Relaxed structures from a DFT study of Nb at the Σ9 (221)[1-10] symmetric tilt grain boundary in bcc Mo

They can include metastable forms and reference structures, such as a clean host or a free molecule. Learned potentials proposed many of the starting structures, and made any amorphous part.

A periodic cell (Mo143Nb), relaxed in r2SCAN with the first 21 atoms held:
144
Lattice="6.6838 6.6838 0 -6.6838 6.6838 0 0 0 25.7116" pbc="T T T"
Mo -2.228 5.874 0.525
Mo 2.228 5.874 0.525
Mo 0 12.558 0.525
Mo 0 4.36 0.55
Mo -2.228 11.044 0.55
Mo 2.228 11.044 0.55
Mo -2.228 2.847 0.97
Mo 2.228 2.847 0.97
Mo 0 9.531 0.97
Mo 0 1.44 1.784
Mo -2.228 8.124 1.784
Mo 2.228 8.124 1.784
Mo -2.228 5.255 23.908
Mo 2.228 5.255 23.908
Mo 0 11.939 23.908
Mo -4.456 6.87 24.622
Mo 0 6.87 24.622
Mo 4.456 6.87 24.622
Mo 0 1.664 24.924
Mo -2.228 8.348 24.924
Mo 2.228 8.348 24.924
Mo -4.456 6.616 2.279
Mo 0 6.615 2.279
Mo 4.456 6.616 2.278
Mo -2.228 5.053 2.839
Mo 2.228 5.052 2.838
Mo 0 11.737 2.839
Mo 0 3.605 3.25
Mo -2.227 10.288 3.249
Mo 2.228 10.288 3.25
Mo -4.456 8.808 3.805
Mo 0 8.809 3.805
Mo 4.456 8.809 3.805
Mo -0.002 0.657 4.367
Mo -2.228 7.341 4.367
Mo 2.227 7.341 4.367
Mo -4.456 5.839 4.877
Mo 0 5.839 4.876
Mo 4.456 5.839 4.876
Mo -2.228 4.347 5.391
Mo 2.228 4.349 5.389
Mo 0 11.031 5.391
Mo -0.001 2.865 5.919
Mo -2.227 9.549 5.919
Mo 2.228 9.55 5.92
Mo -4.456 8.069 6.441
Mo 0.002 8.069 6.442
Mo 4.453 8.069 6.442
Mo -2.227 6.576 6.974
Mo 2.228 6.577 6.975
Mo 0 13.26 6.974
Mo -4.455 5.095 7.5
Mo 0 5.094 7.497
Mo 4.458 5.095 7.497
Mo -2.231 3.604 8.019
Mo 2.228 3.603 8.01
Mo 0.003 10.287 8.019
Mo -0.004 2.128 8.534
Mo -2.223 8.812 8.534
Mo 2.228 8.815 8.547
Mo -4.455 7.314 9.068
Mo 0.004 7.318 9.076
Mo 4.453 7.318 9.076
Mo -2.226 5.836 9.589
Mo 2.228 5.833 9.586
Mo -0.002 12.52 9.589
Mo 0.003 4.356 10.143
Mo -2.231 11.04 10.143
Mo 2.229 11.05 10.157
Mo 2.228 2.874 10.636
Mo -2.236 2.883 10.667
Mo 0.008 9.567 10.667
Mo 0 1.45 11.046
Mo -2.225 8.134 11.046
Mo 2.229 8.128 11.068
Mo -4.455 6.542 11.728
Mo 0.004 6.516 11.737
Mo 4.453 6.516 11.738
Mo 2.229 5.028 12.066
Mo -2.193 5.065 12.084
Mo -0.034 11.749 12.084
Mo 0.001 0.795 13.379
Mo -2.19 2.277 13.404
Mo 2.227 2.306 13.401
Mo 2.227 7.441 13.393
Mo -2.229 7.479 13.379
Mo -0.041 8.96 13.403
Nb 2.226 10.495 13.554
Mo 0.011 3.808 13.825
Mo -2.243 10.493 13.825
Mo -2.202 5.218 14.655
Mo 2.226 5.196 14.652
Mo -0.029 11.902 14.654
Mo -4.457 6.719 15.125
Mo -0.004 6.72 15.136
Mo 4.458 6.719 15.136
Mo 0.006 1.61 15.703
Mo -2.237 8.294 15.703
Mo 2.227 8.287 15.694
Mo -2.239 3.059 16.099
Mo 2.227 3.055 16.117
Mo 0.01 9.743 16.099
Mo -4.457 4.542 16.651
Mo 0.004 4.539 16.671
Mo 4.45 4.539 16.671
Mo -2.229 6.013 17.224
Mo 2.226 6.018 17.223
Mo -0.002 12.697 17.224
Mo -4.457 7.515 17.735
Mo -0.004 7.516 17.734
Mo 4.458 7.516 17.734
Mo -0.005 2.325 18.248
Mo -2.227 9.01 18.248
Mo 2.226 9.01 18.246
Mo -2.229 3.811 18.774
Mo 2.227 3.809 18.784
Mo -0.001 10.494 18.774
Mo -4.458 5.295 19.295
Mo 0 5.296 19.299
Mo 4.453 5.296 19.298
Mo -0.001 0.104 19.835
Mo -2.23 6.788 19.835
Mo 2.227 6.79 19.834
Mo -4.456 8.273 20.355
Mo 0 8.273 20.356
Mo 4.455 8.273 20.355
Mo -0.003 3.084 20.874
Mo -2.227 9.768 20.874
Mo 2.227 9.769 20.871
Mo -2.23 4.561 21.388
Mo 2.227 4.561 21.391
Mo 0 11.245 21.388
Mo -4.457 6.062 21.938
Mo -0.001 6.063 21.937
Mo 4.455 6.063 21.937
Mo -0.001 0.857 22.447
Mo -2.229 7.541 22.447
Mo 2.227 7.541 22.447
Mo -2.229 2.339 23.014
Mo 2.227 2.338 23.013
Mo 0 9.023 23.014
Mo -0.002 3.825 23.496
Mo -2.229 10.509 23.495
Mo 2.227 10.509 23.495

A periodic cell (Mo143Nb), relaxed in r2SCAN with the first 21 atoms held:
144
Lattice="6.6838 6.6838 0 -6.6838 6.6838 0 0 0 25.7116" pbc="T T T"
Mo -2.228 5.874 0.525
Mo 2.228 5.874 0.525
Mo 0 12.558 0.525
Mo 0 4.36 0.55
Mo -2.228 11.044 0.55
Mo 2.228 11.044 0.55
Mo -2.228 2.847 0.97
Mo 2.228 2.847 0.97
Mo 0 9.531 0.97
Mo 0 1.44 1.784
Mo -2.228 8.124 1.784
Mo 2.228 8.124 1.784
Mo -2.228 5.255 23.908
Mo 2.228 5.255 23.908
Mo 0 11.939 23.908
Mo -4.456 6.87 24.622
Mo 0 6.87 24.622
Mo 4.456 6.87 24.622
Mo 0 1.664 24.924
Mo -2.228 8.348 24.924
Mo 2.228 8.348 24.924
Mo -4.455 6.605 2.276
Mo 0 6.605 2.277
Mo 4.457 6.605 2.277
Mo -2.229 5.037 2.836
Mo 2.228 5.038 2.836
Mo 0.001 11.721 2.836
Mo 0 3.591 3.252
Mo -2.227 10.275 3.252
Mo 2.228 10.274 3.252
Mo -4.455 8.789 3.804
Mo 0.001 8.789 3.805
Mo 4.456 8.789 3.806
Mo 0 0.634 4.367
Mo -2.229 7.317 4.367
Mo 2.228 7.317 4.367
Mo -4.455 5.813 4.878
Mo -0.001 5.812 4.875
Mo 4.457 5.812 4.875
Mo -2.228 4.32 5.389
Mo 2.228 4.319 5.389
Mo 0 11.004 5.389
Mo 0.002 2.832 5.918
Mo -2.229 9.516 5.918
Mo 2.228 9.519 5.92
Mo -4.456 8.032 6.444
Mo 0.001 8.035 6.441
Mo 4.455 8.034 6.441
Mo -2.228 6.536 6.979
Mo 2.229 6.536 6.973
Mo 0.001 13.22 6.979
Mo -4.454 5.054 7.496
Mo 0.001 5.055 7.497
Mo 4.458 5.055 7.497
Mo -2.223 3.559 8.013
Mo 2.229 3.558 8.015
Mo -0.004 10.243 8.013
Mo 0.004 2.083 8.525
Mo -2.23 8.766 8.525
Mo 2.229 8.773 8.534
Mo -4.455 7.261 9.087
Mo 0.003 7.264 9.078
Mo 4.455 7.264 9.079
Mo -2.239 5.787 9.598
Mo 2.229 5.794 9.591
Mo 0.012 12.471 9.597
Mo 0.02 4.301 10.148
Mo -2.246 10.984 10.147
Mo 2.229 10.965 10.163
Mo -2.223 2.81 10.62
Mo 2.228 2.82 10.643
Mo -0.004 9.493 10.619
Mo 0 1.393 11.027
Mo -2.225 8.076 11.027
Mo 2.23 8.083 11.051
Mo 0.003 6.47 11.78
Mo 4.456 6.47 11.78
Nb -4.455 6.389 11.978
Mo -2.152 4.948 12.063
Mo 2.23 5.005 12.073
Mo -0.071 11.631 12.062
Mo -0.024 0.862 13.369
Mo -2.233 2.337 13.42
Mo 2.228 2.375 13.438
Mo -2.202 7.546 13.369
Mo 2.229 7.489 13.385
Mo 0.004 9.021 13.42
Mo 0.005 3.863 13.834
Mo -2.236 10.547 13.834
Mo 2.227 10.527 13.84
Mo -2.252 5.285 14.618
Mo 0.02 11.969 14.617
Mo 2.226 5.265 14.65
Mo 0 6.766 15.137
Mo 4.455 6.766 15.137
Mo -4.456 6.792 15.157
Mo -0.003 1.654 15.699
Mo -2.228 8.338 15.7
Mo 2.227 8.339 15.693
Mo -2.23 3.106 16.102
Mo 2.227 3.106 16.117
Mo 0 9.79 16.102
Mo -4.457 4.586 16.668
Mo -0.008 4.585 16.665
Mo 4.462 4.585 16.664
Mo -2.229 6.052 17.223
Mo 2.226 6.055 17.231
Mo -0.003 12.736 17.222
Mo -4.457 7.556 17.736
Mo -0.001 7.555 17.735
Mo 4.455 7.555 17.735
Mo 2.226 9.045 18.246
Mo -0.003 2.361 18.251
Mo -2.229 9.045 18.251
Mo -2.23 3.844 18.779
Mo 2.227 3.845 18.778
Mo 0 10.528 18.779
Mo -4.458 5.325 19.299
Mo -0.003 5.325 19.301
Mo 4.455 5.326 19.301
Mo -0.002 0.132 19.835
Mo -2.228 6.816 19.835
Mo 2.227 6.817 19.836
Mo -4.456 8.297 20.36
Mo 0 8.297 20.357
Mo 4.455 8.297 20.357
Mo -0.001 3.106 20.875
Mo -2.229 9.79 20.874
Mo 2.227 9.79 20.874
Mo -2.23 4.58 21.391
Mo 2.227 4.581 21.39
Mo -0.001 11.264 21.391
Mo -4.457 6.078 21.939
Mo -0.001 6.078 21.938
Mo 4.455 6.078 21.938
Mo 2.227 7.553 22.449
Mo -0.002 0.869 22.45
Mo -2.229 7.553 22.45
Mo -2.229 2.348 23.013
Mo 2.227 2.349 23.014
Mo 0 9.032 23.013
Mo -0.001 3.831 23.496
Mo -2.229 10.515 23.496
Mo 2.226 10.515 23.497

A periodic cell (Mo143Nb), relaxed in r2SCAN with the first 21 atoms held:
144
Lattice="6.6838 6.6838 0 -6.6838 6.6838 0 0 0 25.7116" pbc="T T T"
Mo -2.228 5.874 0.525
Mo 2.228 5.874 0.525
Mo 0 12.558 0.525
Mo 0 4.36 0.55
Mo -2.228 11.044 0.55
Mo 2.228 11.044 0.55
Mo -2.228 2.847 0.97
Mo 2.228 2.847 0.97
Mo 0 9.531 0.97
Mo 0 1.44 1.784
Mo -2.228 8.124 1.784
Mo 2.228 8.124 1.784
Mo -2.228 5.255 23.908
Mo 2.228 5.255 23.908
Mo 0 11.939 23.908
Mo -4.456 6.87 24.622
Mo 0 6.87 24.622
Mo 4.456 6.87 24.622
Mo 0 1.664 24.924
Mo -2.228 8.348 24.924
Mo 2.228 8.348 24.924
Mo -4.455 6.611 2.276
Mo 0 6.611 2.276
Mo 4.456 6.611 2.276
Mo -2.228 5.046 2.837
Mo 2.228 5.046 2.837
Mo 0 11.729 2.837
Mo 0.001 3.599 3.249
Mo -2.227 10.282 3.249
Mo 2.229 10.282 3.249
Mo -4.455 8.8 3.804
Mo 0.001 8.8 3.804
Mo 4.457 8.8 3.804
Mo 0 0.647 4.364
Mo -2.229 7.33 4.365
Mo 2.228 7.33 4.365
Mo -4.456 5.828 4.874
Mo 0 5.827 4.874
Mo 4.457 5.828 4.874
Mo -2.228 4.335 5.388
Mo 2.228 4.335 5.388
Mo 0 11.02 5.386
Mo 0.001 2.851 5.918
Mo -2.227 9.535 5.917
Mo 2.229 9.535 5.917
Mo -4.457 8.052 6.438
Mo 0 8.052 6.437
Mo 4.457 8.053 6.438
Mo -2.228 6.56 6.973
Mo 2.23 6.56 6.973
Mo 0.001 13.243 6.975
Mo -4.455 5.077 7.495
Mo 0.002 5.077 7.496
Mo 4.458 5.077 7.495
Mo -2.227 3.584 8.014
Mo 2.229 3.584 8.014
Mo 0.001 10.266 8.012
Mo 0.001 2.11 8.531
Mo -2.232 8.79 8.529
Mo 2.233 8.79 8.529
Mo -4.456 7.294 9.076
Mo 0.001 7.289 9.069
Mo 4.458 7.294 9.076
Mo -2.232 5.814 9.586
Mo 2.233 5.814 9.586
Mo 0.001 12.505 9.586
Mo 0.001 4.34 10.152
Mo -2.231 11.021 10.155
Mo 2.233 11.021 10.155
Mo -2.23 2.852 10.64
Mo 2.231 2.852 10.64
Mo 0.001 9.541 10.602
Mo 0.002 1.428 11.047
Mo -2.221 8.102 11.047
Mo 2.225 8.102 11.047
Mo 0.001 6.488 11.747
Mo -4.462 6.487 11.762
Mo 4.465 6.488 11.761
Mo -2.221 5.017 12.069
Mo 2.225 5.018 12.069
Mo 0.002 11.709 12.057
Mo 0.001 0.808 13.378
Mo -2.22 2.324 13.408
Mo 2.219 2.324 13.408
Mo -2.271 7.471 13.38
Mo 2.272 7.47 13.38
Nb 0 8.998 13.393
Mo -0.002 3.833 13.825
Mo -2.26 10.536 13.837
Mo 2.257 10.536 13.837
Mo -2.226 5.234 14.648
Mo 2.223 5.233 14.648
Mo -0.002 11.923 14.641
Mo -4.466 6.749 15.145
Mo -0.001 6.744 15.14
Mo 4.465 6.749 15.144
Mo -0.001 1.634 15.695
Mo -2.231 8.311 15.695
Mo 2.228 8.311 15.695
Mo -2.228 3.079 16.112
Mo 2.226 3.079 16.113
Mo -0.001 9.77 16.124
Mo -4.456 4.561 16.669
Mo -0.001 4.566 16.667
Mo 4.454 4.562 16.669
Mo -2.233 6.032 17.23
Mo 2.229 6.032 17.23
Mo -0.002 12.719 17.227
Mo -4.459 7.536 17.739
Mo -0.001 7.534 17.738
Mo 4.457 7.536 17.739
Mo -0.002 2.343 18.252
Mo -2.232 9.026 18.251
Mo 2.228 9.026 18.251
Mo -2.229 3.828 18.781
Mo 2.227 3.828 18.78
Mo -0.001 10.509 18.777
Mo -4.459 5.309 19.302
Mo -0.002 5.311 19.301
Mo 4.455 5.309 19.302
Mo -0.001 0.118 19.838
Mo -2.229 6.803 19.837
Mo 2.227 6.803 19.837
Mo -4.456 8.285 20.36
Mo 0 8.285 20.358
Mo 4.456 8.284 20.36
Mo -0.001 3.095 20.875
Mo -2.229 9.779 20.874
Mo 2.227 9.779 20.874
Mo -2.229 4.57 21.392
Mo 2.227 4.571 21.392
Mo -0.001 11.254 21.393
Mo -4.457 6.07 21.939
Mo -0.001 6.07 21.939
Mo 4.455 6.07 21.939
Mo -2.229 7.547 22.45
Mo 2.227 7.547 22.45
Mo -0.001 0.864 22.45
Mo -2.229 2.344 23.015
Mo 2.227 2.344 23.015
Mo -0.001 9.027 23.015
Mo -0.001 3.828 23.497
Mo -2.229 10.512 23.498
Mo 2.227 10.512 23.498

A periodic cell (Mo143Nb), relaxed in r2SCAN with the first 21 atoms held:
144
Lattice="6.6838 6.6838 0 -6.6838 6.6838 0 0 0 25.7116" pbc="T T T"
Mo -2.228 5.874 0.525
Mo 2.228 5.874 0.525
Mo 0 12.558 0.525
Mo 0 4.36 0.55
Mo -2.228 11.044 0.55
Mo 2.228 11.044 0.55
Mo -2.228 2.847 0.97
Mo 2.228 2.847 0.97
Mo 0 9.531 0.97
Mo 0 1.44 1.784
Mo -2.228 8.124 1.784
Mo 2.228 8.124 1.784
Mo -2.228 5.255 23.908
Mo 2.228 5.255 23.908
Mo 0 11.939 23.908
Mo -4.456 6.87 24.622
Mo 0 6.87 24.622
Mo 4.456 6.87 24.622
Mo 0 1.664 24.924
Mo -2.228 8.348 24.924
Mo 2.228 8.348 24.924
Mo -4.456 6.613 2.276
Mo 0 6.612 2.278
Mo 4.456 6.612 2.276
Mo -2.228 5.048 2.837
Mo 2.228 5.048 2.837
Mo 0 11.732 2.838
Mo 0.001 3.6 3.249
Mo -2.227 10.284 3.249
Mo 2.229 10.284 3.249
Mo -4.455 8.803 3.804
Mo 0.001 8.803 3.803
Mo 4.457 8.803 3.804
Mo 0 0.65 4.365
Mo -2.229 7.333 4.366
Mo 2.228 7.333 4.366
Mo -4.455 5.832 4.875
Mo 0 5.831 4.874
Mo 4.457 5.832 4.875
Mo -2.228 4.339 5.389
Mo 2.228 4.339 5.388
Mo 0 11.025 5.388
Mo 0.001 2.856 5.918
Mo -2.227 9.541 5.916
Mo 2.229 9.541 5.916
Mo -4.457 8.058 6.439
Mo 0 8.059 6.437
Mo 4.456 8.058 6.439
Mo -2.227 6.566 6.973
Mo 2.229 6.566 6.973
Mo 0.001 13.25 6.974
Mo -4.454 5.084 7.496
Mo 0.002 5.084 7.495
Mo 4.458 5.084 7.496
Mo -2.227 3.59 8.012
Mo 2.229 3.59 8.012
Mo 0.001 10.276 8.012
Mo 0.001 2.115 8.532
Mo -2.229 8.8 8.53
Mo 2.231 8.8 8.53
Mo -4.455 7.301 9.076
Mo 0.001 7.305 9.069
Mo 4.457 7.301 9.076
Mo -2.23 5.823 9.586
Mo 2.232 5.823 9.586
Mo 0.001 12.508 9.587
Mo 0.001 4.341 10.141
Mo -2.23 11.03 10.153
Mo 2.233 11.03 10.153
Mo -2.224 2.863 10.643
Mo 2.225 2.863 10.643
Mo 0.001 9.549 10.627
Mo 0.002 1.428 11.048
Mo -2.227 8.123 11.047
Mo 2.231 8.123 11.047
Mo 0.001 6.532 11.719
Mo -4.456 6.493 11.756
Mo 4.458 6.492 11.756
Mo -2.206 5.044 12.064
Mo 2.209 5.044 12.063
Mo 0.002 11.701 12.072
Mo 0 0.791 13.378
Mo -2.221 2.313 13.393
Mo 2.22 2.313 13.393
Mo -2.252 7.494 13.378
Mo 2.252 7.493 13.378
Mo -0.001 9.011 13.386
Mo -0.003 3.806 13.805
Mo -2.236 10.516 13.813
Mo 2.231 10.515 13.814
Mo -2.275 5.207 14.638
Mo 2.271 5.207 14.638
Mo -0.003 11.91 14.649
Mo -4.465 6.742 15.14
Nb -0.001 6.715 15.062
Mo 4.463 6.742 15.141
Mo -0.002 1.621 15.692
Mo -2.239 8.306 15.699
Mo 2.236 8.306 15.699
Mo -2.236 3.064 16.11
Mo 2.233 3.064 16.11
Mo -0.001 9.751 16.106
Mo -0.001 4.536 16.67
Mo -4.466 4.551 16.674
Mo 4.463 4.551 16.674
Mo -2.225 6.021 17.223
Mo 2.22 6.021 17.223
Mo -0.002 12.71 17.229
Mo -4.462 7.526 17.74
Mo 4.459 7.526 17.74
Mo -0.001 7.532 17.752
Mo -0.002 2.34 18.246
Mo -2.23 9.02 18.25
Mo 2.226 9.02 18.25
Mo -2.233 3.819 18.781
Mo 2.23 3.819 18.781
Mo -0.001 10.506 18.783
Mo -4.458 5.303 19.301
Mo -0.002 5.303 19.304
Mo 4.454 5.303 19.301
Mo -0.001 0.112 19.84
Mo -2.233 6.795 19.839
Mo 2.23 6.794 19.839
Mo -4.457 8.281 20.356
Mo 0 8.278 20.35
Mo 4.456 8.28 20.356
Mo -0.001 3.092 20.875
Mo -2.228 9.773 20.875
Mo 2.226 9.773 20.875
Mo -2.229 4.566 21.391
Mo 2.227 4.566 21.391
Mo -0.001 11.248 21.391
Mo -4.457 6.066 21.941
Mo -0.001 6.068 21.937
Mo 4.455 6.066 21.941
Mo -0.001 0.861 22.45
Mo -2.228 7.545 22.447
Mo 2.226 7.545 22.447
Mo -2.229 2.341 23.015
Mo 2.227 2.341 23.016
Mo -0.001 9.026 23.02
Mo -0.001 3.827 23.496
Mo -2.23 10.511 23.496
Mo 2.227 10.511 23.496

A periodic cell (Mo143Nb), relaxed in r2SCAN with the first 21 atoms held:
144
Lattice="6.6838 6.6838 0 -6.6838 6.6838 0 0 0 25.7116" pbc="T T T"
Mo -2.228 5.874 0.525
Mo 2.228 5.874 0.525
Mo 0 12.558 0.525
Mo 0 4.36 0.55
Mo -2.228 11.044 0.55
Mo 2.228 11.044 0.55
Mo -2.228 2.847 0.97
Mo 2.228 2.847 0.97
Mo 0 9.531 0.97
Mo 0 1.44 1.784
Mo -2.228 8.124 1.784
Mo 2.228 8.124 1.784
Mo -2.228 5.255 23.908
Mo 2.228 5.255 23.908
Mo 0 11.939 23.908
Mo -4.456 6.87 24.622
Mo 0 6.87 24.622
Mo 4.456 6.87 24.622
Mo 0 1.664 24.924
Mo -2.228 8.348 24.924
Mo 2.228 8.348 24.924
Mo -4.456 6.612 2.272
Mo 0.001 6.61 2.276
Mo 4.456 6.61 2.276
Mo -2.229 5.046 2.84
Mo 2.228 5.044 2.837
Mo 0.001 11.729 2.84
Mo 0 3.597 3.248
Mo -2.227 10.281 3.248
Mo 2.229 10.282 3.25
Mo -4.455 8.796 3.806
Mo 0.001 8.798 3.805
Mo 4.457 8.799 3.805
Mo 0 0.643 4.366
Mo -2.229 7.327 4.366
Mo 2.228 7.33 4.367
Mo -4.455 5.823 4.883
Mo 0.001 5.825 4.877
Mo 4.455 5.825 4.877
Mo -2.225 4.331 5.386
Mo 2.228 4.333 5.386
Mo -0.003 11.014 5.386
Mo 0 2.848 5.919
Mo -2.227 9.532 5.919
Mo 2.229 9.53 5.918
Mo -0.002 8.05 6.441
Mo 4.458 8.05 6.441
Mo -4.456 8.053 6.438
Mo -2.226 6.556 6.975
Mo 2.229 6.558 6.981
Mo -0.001 13.24 6.974
Mo -4.454 5.079 7.481
Mo 0.004 5.073 7.494
Mo 4.455 5.073 7.494
Mo -2.23 3.579 8.021
Mo 2.229 3.58 8.012
Mo 0.004 10.263 8.021
Mo 0.005 2.105 8.528
Mo -2.231 8.789 8.528
Mo 2.229 8.782 8.533
Mo -4.455 7.281 9.078
Mo -0.006 7.282 9.082
Mo 4.464 7.282 9.082
Mo -2.215 5.818 9.592
Mo 2.229 5.809 9.591
Mo -0.012 12.502 9.592
Mo 0.008 4.33 10.153
Mo -2.233 11.014 10.153
Nb 2.229 11.005 10.226
Mo -2.195 2.831 10.649
Mo 2.229 2.85 10.633
Mo -0.031 9.515 10.65
Mo 2.23 8.081 11.049
Mo 0.005 1.421 11.051
Mo -2.229 8.105 11.051
Mo -4.454 6.535 11.801
Mo 0.01 6.481 11.783
Mo 4.449 6.481 11.783
Mo -2.198 5.02 12.076
Mo 2.23 5.005 12.073
Mo -0.025 11.704 12.076
Mo -0.015 0.814 13.385
Mo -2.237 2.328 13.412
Mo 2.227 2.319 13.408
Mo -2.211 7.498 13.385
Mo 2.228 7.492 13.387
Mo 0.007 9.012 13.412
Mo -0.002 3.831 13.825
Mo -2.231 10.515 13.826
Mo 2.226 10.525 13.825
Mo -2.235 5.244 14.646
Mo 2.225 5.237 14.64
Mo 0.002 11.928 14.646
Mo 0.001 6.75 15.137
Mo 4.453 6.75 15.137
Mo -4.457 6.757 15.138
Mo -0.002 1.635 15.699
Mo -2.23 8.319 15.699
Mo 2.226 8.316 15.698
Mo -2.229 3.082 16.109
Mo 2.227 3.083 16.111
Mo -0.001 9.766 16.109
Mo -4.458 4.564 16.665
Mo -0.002 4.564 16.664
Mo 4.455 4.564 16.664
Mo -2.23 6.034 17.227
Mo 2.225 6.035 17.226
Mo -0.003 12.718 17.227
Mo -4.457 7.537 17.736
Mo -0.001 7.537 17.736
Mo 4.455 7.536 17.736
Mo -0.002 2.345 18.25
Mo -2.23 9.029 18.25
Mo 2.226 9.029 18.25
Mo -2.23 3.829 18.779
Mo 2.227 3.829 18.779
Mo -0.001 10.513 18.778
Mo -4.458 5.312 19.3
Mo -0.002 5.312 19.3
Mo 4.454 5.312 19.3
Mo -0.001 0.12 19.836
Mo -2.229 6.804 19.836
Mo 2.227 6.804 19.835
Mo -4.456 8.287 20.357
Mo 0 8.286 20.358
Mo 4.455 8.286 20.357
Mo -0.001 3.096 20.874
Mo -2.229 9.78 20.874
Mo 2.227 9.78 20.874
Mo -2.229 4.572 21.391
Mo 2.227 4.572 21.391
Mo -0.001 11.255 21.391
Mo -4.457 6.07 21.938
Mo -0.001 6.071 21.938
Mo 4.455 6.071 21.938
Mo -0.001 0.864 22.449
Mo -2.229 7.548 22.449
Mo 2.227 7.548 22.449
Mo -2.229 2.344 23.014
Mo 2.227 2.344 23.014
Mo -0.001 9.028 23.014
Mo -0.001 3.828 23.496
Mo -2.23 10.512 23.496
Mo 2.226 10.512 23.497

A periodic cell (Mo143Nb), relaxed in r2SCAN with the first 21 atoms held:
144
Lattice="6.6838 6.6838 0 -6.6838 6.6838 0 0 0 25.7116" pbc="T T T"
Mo -2.228 5.874 0.525
Mo 2.228 5.874 0.525
Mo 0 12.558 0.525
Mo 0 4.36 0.55
Mo -2.228 11.044 0.55
Mo 2.228 11.044 0.55
Mo -2.228 2.847 0.97
Mo 2.228 2.847 0.97
Mo 0 9.531 0.97
Mo 0 1.44 1.784
Mo -2.228 8.124 1.784
Mo 2.228 8.124 1.784
Mo -2.228 5.255 23.908
Mo 2.228 5.255 23.908
Mo 0 11.939 23.908
Mo -4.456 6.87 24.622
Mo 0 6.87 24.622
Mo 4.456 6.87 24.622
Mo 0 1.664 24.924
Mo -2.228 8.348 24.924
Mo 2.228 8.348 24.924
Mo -4.455 6.611 2.276
Mo 0 6.611 2.277
Mo 4.456 6.611 2.276
Mo -2.228 5.046 2.837
Mo 2.228 5.046 2.837
Mo 0 11.729 2.837
Mo 0.001 3.598 3.249
Mo -2.228 10.282 3.249
Mo 2.229 10.282 3.249
Mo -4.455 8.8 3.804
Mo 0 8.8 3.804
Mo 4.457 8.8 3.804
Mo 0 0.646 4.365
Mo -2.229 7.329 4.366
Mo 2.228 7.33 4.365
Mo -4.455 5.827 4.875
Mo 0 5.827 4.875
Mo 4.456 5.827 4.875
Mo -2.228 4.334 5.388
Mo 2.228 4.335 5.388
Mo 0 11.019 5.388
Mo 0.001 2.851 5.917
Mo -2.228 9.535 5.917
Mo 2.229 9.534 5.917
Mo -4.456 8.052 6.439
Mo 0 8.052 6.439
Mo 4.456 8.052 6.439
Mo -2.227 6.559 6.974
Mo 2.229 6.559 6.974
Mo 0.001 13.243 6.974
Mo -4.454 5.077 7.496
Mo 0.002 5.077 7.496
Mo 4.457 5.077 7.496
Mo -2.227 3.583 8.013
Mo 2.228 3.583 8.013
Mo 0.001 10.267 8.012
Mo 0.001 2.108 8.529
Mo -2.228 8.791 8.529
Mo 2.23 8.791 8.529
Mo -4.455 7.292 9.076
Mo 0.001 7.292 9.076
Mo 4.457 7.292 9.076
Mo -2.229 5.815 9.589
Mo 2.23 5.815 9.589
Mo 0.001 12.499 9.588
Mo 0.001 4.334 10.152
Mo -2.227 11.018 10.152
Mo 2.229 11.018 10.152
Mo -2.227 2.851 10.635
Mo 2.228 2.851 10.635
Mo 0.001 9.532 10.627
Mo 0.002 1.425 11.043
Mo -2.228 8.108 11.045
Mo 2.232 8.108 11.045
Mo -4.458 6.489 11.767
Mo 0.001 6.486 11.757
Mo 4.461 6.489 11.766
Mo -2.227 5.017 12.065
Mo 2.23 5.018 12.065
Mo 0.002 11.694 12.06
Mo 0 0.81 13.374
Mo -2.229 2.318 13.399
Mo 2.227 2.318 13.399
Mo -2.225 7.488 13.372
Mo 2.225 7.488 13.372
Mo -0.001 9.002 13.385
Mo -0.002 3.831 13.815
Mo -2.229 10.521 13.813
Mo 2.224 10.521 13.814
Mo -2.228 5.232 14.634
Mo 2.223 5.232 14.634
Mo -0.002 11.947 14.625
Mo -0.001 6.737 15.129
Mo -4.45 6.759 15.133
Mo 4.448 6.759 15.133
Mo -0.002 1.635 15.693
Mo -2.251 8.3 15.69
Mo 2.248 8.3 15.69
Mo -2.226 3.08 16.107
Mo 2.224 3.08 16.107
Nb -0.001 9.766 16.097
Mo -4.442 4.572 16.666
Mo -0.002 4.559 16.661
Mo 4.439 4.572 16.665
Mo -2.234 6.028 17.224
Mo 2.229 6.028 17.224
Mo -0.002 12.725 17.223
Mo -4.463 7.537 17.741
Mo -0.001 7.521 17.743
Mo 4.46 7.537 17.741
Mo -0.002 2.347 18.25
Mo -2.235 9.024 18.25
Mo 2.231 9.024 18.25
Mo -2.226 3.828 18.78
Mo 2.224 3.828 18.78
Mo -0.001 10.515 18.792
Mo -4.457 5.311 19.301
Mo -0.002 5.314 19.297
Mo 4.453 5.311 19.301
Mo -0.001 0.121 19.839
Mo -2.233 6.802 19.838
Mo 2.23 6.802 19.838
Mo -4.458 8.285 20.359
Mo 0 8.284 20.359
Mo 4.457 8.285 20.359
Mo -0.001 3.095 20.877
Mo -2.232 9.778 20.877
Mo 2.23 9.778 20.877
Mo -2.228 4.571 21.39
Mo 2.226 4.571 21.39
Mo -0.001 11.254 21.387
Mo -4.457 6.07 21.939
Mo -0.001 6.071 21.939
Mo 4.455 6.07 21.939
Mo -0.001 0.863 22.449
Mo -2.229 7.547 22.449
Mo 2.227 7.547 22.449
Mo -2.229 2.343 23.017
Mo 2.227 2.343 23.017
Mo -0.001 9.027 23.014
Mo -0.002 3.828 23.497
Mo -2.229 10.512 23.495
Mo 2.226 10.512 23.495
